Relaxed surfaces of Cs5AsS4Cl2 (Amm2)

Miller indices refer to the conventional cell with roughly a = 10.3 Å, b = 11.7 Å, c = 8.4 Å. A slab's termination, or an adsorbate's site, needn't be the most stable one. Unless it was free, the lattice is the bulk crystal's, which may come from another functional.

A (011) slab (4 As, 8 Cl, 20 Cs and 16 S atoms), relaxed in r2SCAN with the first 12 atoms held:
48
Lattice="10.3109 0 0 0 14.0719 0 0 0 29.7157" pbc="T T F"
Cs 2.721 0.355 13.533
Cs 7.59 0.355 13.533
Cs 2.721 7.391 13.533
Cs 7.59 7.391 13.533
Cl 0 5.696 14.858
Cl 0 12.732 14.858
S 5.155 6.24 15.868
S 5.155 13.276 15.868
Cs 2.721 3.874 16.061
Cs 7.59 3.874 16.061
Cs 2.721 10.91 16.061
Cs 7.59 10.91 16.061
Cl 0 3.59 8.305
S 5.155 10.773 9.231
S 5.155 4.073 9.278
Cs 2.625 1.782 9.364
Cs 7.686 1.782 9.364
Cs 2.843 8.276 9.41
Cs 7.468 8.276 9.41
S 5.155 13.691 11.197
Cl 0 8.089 11.281
As 5.155 11.517 11.262
As 5.155 4.597 11.359
S 5.155 6.782 11.405
Cl 0 0.93 11.49
Cs 0 4.521 11.457
Cs 0 11.574 11.592
S 3.361 10.813 12.324
S 6.95 10.813 12.324
S 3.367 3.878 12.399
S 6.944 3.878 12.399
As 5.155 6.961 17.921
S 5.155 9.149 17.855
As 5.155 13.861 17.955
S 5.155 1.964 18.06
Cs 0 6.527 18.085
Cl 0 3.056 18.156
Cs 0 13.609 18.242
Cl 0 9.99 18.331
S 3.379 13.081 18.947
S 6.932 13.081 18.947
S 3.362 6.303 18.966
S 6.948 6.303 18.966
Cs 2.814 9.785 20.165
Cs 7.497 9.785 20.165
Cs 2.562 2.236 20.342
Cs 7.749 2.236 20.342
Cl 0 0.476 21.496

A (110) slab (3 As, 6 Cl, 15 Cs and 12 S atoms), relaxed in r2SCAN with the first 14 atoms held:
36
Lattice="8.2101 0 0 0 15.3925 0 0 0 27.7468" pbc="T T F"
Cl 6.139 4.85 11.901
Cl 2.034 4.721 12.018
S 0.991 9.164 12.548
S 6.642 11.651 12.709
Cs 8.18 14.625 13.305
Cs 4.075 7.121 13.517
Cs 4.144 2.664 13.873
As 7.946 10.36 13.873
Cs 4.075 13.6 14.23
Cs 8.18 6.096 14.442
S 6.642 9.07 15.038
S 0.991 11.557 15.199
Cl 2.034 0.608 15.729
Cl 6.139 0.478 15.846
S 3.12 0.548 8.318
Cs 7.914 0.036 9.017
S 5.224 13.156 8.958
Cl 5.764 8.496 9.151
Cs 7.911 11.072 9.626
Cs 4.116 3.471 9.705
As 3.929 14.651 9.844
Cs 0.019 6.648 10.171
Cs 3.875 10.6 10.857
S 2.266 13.67 10.903
S 5.109 0.416 11.298
S 5.109 4.912 16.449
S 2.266 7.051 16.844
Cs 3.875 10.121 16.89
Cs 0.019 14.073 17.576
As 3.929 6.07 17.903
Cs 4.116 1.857 18.041
Cs 7.911 9.649 18.121
Cl 5.764 12.225 18.596
Cs 7.914 5.293 18.73
S 5.224 7.565 18.788
S 3.12 4.781 19.429

A (011) slab (2 As, 4 Cl, 10 Cs and 8 S atoms), relaxed in r2SCAN with the first 8 atoms held:
24
Lattice="7.0359 0 0 0 10.3109 0 0 0 28.7053" pbc="T T F"
Cs 6.681 2.721 12.523
Cs 6.681 7.59 12.523
Cl 1.34 0 13.847
S 0.796 5.155 14.858
Cs 3.162 2.721 15.051
Cs 3.162 7.59 15.051
As 0.144 5.155 16.931
S 5.008 5.155 16.886
S 2.984 5.155 7.866
Cs 5.546 2.899 8.346
Cs 5.546 7.412 8.346
Cl 6.073 0 10.03
As 2.477 5.155 9.981
S 0.306 5.155 10.154
Cs 2.519 0 10.721
S 3.258 3.369 10.961
S 3.258 6.942 10.961
Cl 4.078 0 16.876
Cs 0.511 0 17.459
S 0.898 3.37 17.879
S 0.898 6.941 17.879
Cs 4.543 2.608 19.314
Cs 4.543 7.703 19.314
Cl 6.162 0 20.445

A (120) slab (6 As, 12 Cl, 30 Cs and 24 S atoms), relaxed in r2SCAN with the first 30 atoms held:
72
Lattice="12.4828 0 0 5.3998 15.5068 0 0 0 31.3742" pbc="T T F"
Cs 3.333 7.565 12.612
Cs 6.033 15.318 12.612
Cs 11.204 4.751 13.188
Cs 13.904 12.504 13.188
Cs 6.638 2.067 13.764
Cs 9.337 9.821 13.764
S 4.304 4.508 14.167
S 7.004 12.261 14.167
S 1.192 2.882 14.822
S 3.892 10.636 14.822
Cs 7.355 6.164 14.972
Cs 10.055 13.918 14.972
Cl 10.63 7.185 15.611
Cl 13.33 14.938 15.611
As 3.079 3.554 15.687
As 5.779 11.308 15.687
Cl 9.2 3.336 15.763
Cl 11.9 11.089 15.763
Cs 11.132 0.502 16.402
Cs 13.832 8.256 16.402
S 4.142 1.855 16.553
S 6.842 9.609 16.553
S 2.712 5.062 17.208
S 5.412 12.816 17.208
Cs 11.85 4.599 17.61
Cs 14.55 12.352 17.61
Cs 7.238 1.785 18.186
Cs 9.938 9.539 18.186
Cs 5.372 6.855 18.762
Cs 8.072 14.608 18.762
Cs 6.28 15.126 8.367
S 10.311 14.654 8.609
S 8.168 6.982 8.846
Cs 10.618 4.686 8.961
Cs 13.346 12.84 8.991
Cs 6.058 2.399 9.539
S 5.063 5.685 10.055
Cs 10.841 9.132 10.122
Cl 12.269 2.145 10.23
Cl 16.171 13.89 10.394
S 7.727 13.085 10.49
As 7.078 6.291 10.574
As 9.642 14.064 10.591
Cl 12.826 6.412 10.85
Cl 14.167 10.136 10.81
Cs 2.484 3.676 11.417
Cs 5.222 10.94 11.352
S 8.118 4.554 11.476
S 11.007 12.637 11.52
S 4.112 0.359 11.84
S 6.991 7.901 12.047
S 12.605 1.6 19.426
S 15.257 9.514 19.466
S 12.308 7.567 19.873
Cs 6.14 10.664 19.899
S 14.937 15.329 19.867
Cs 3.34 3.287 20.094
Cl 8.216 7.785 20.465
Cl 7.003 4.07 20.564
As 11.459 0.345 20.787
As 14.2 8.157 20.852
Cl 4.939 0.421 20.998
Cl 9.082 12.042 20.959
S 5.442 13.968 21.097
Cs 10.218 4.959 21.276
S 2.945 6.458 21.255
Cs 14.972 12.248 21.758
Cs 7.734 1.414 22.428
Cs 10.441 9.329 22.356
S 11.175 1.374 22.66
S 13.761 9.23 22.685
Cs 8.076 14.608 22.988
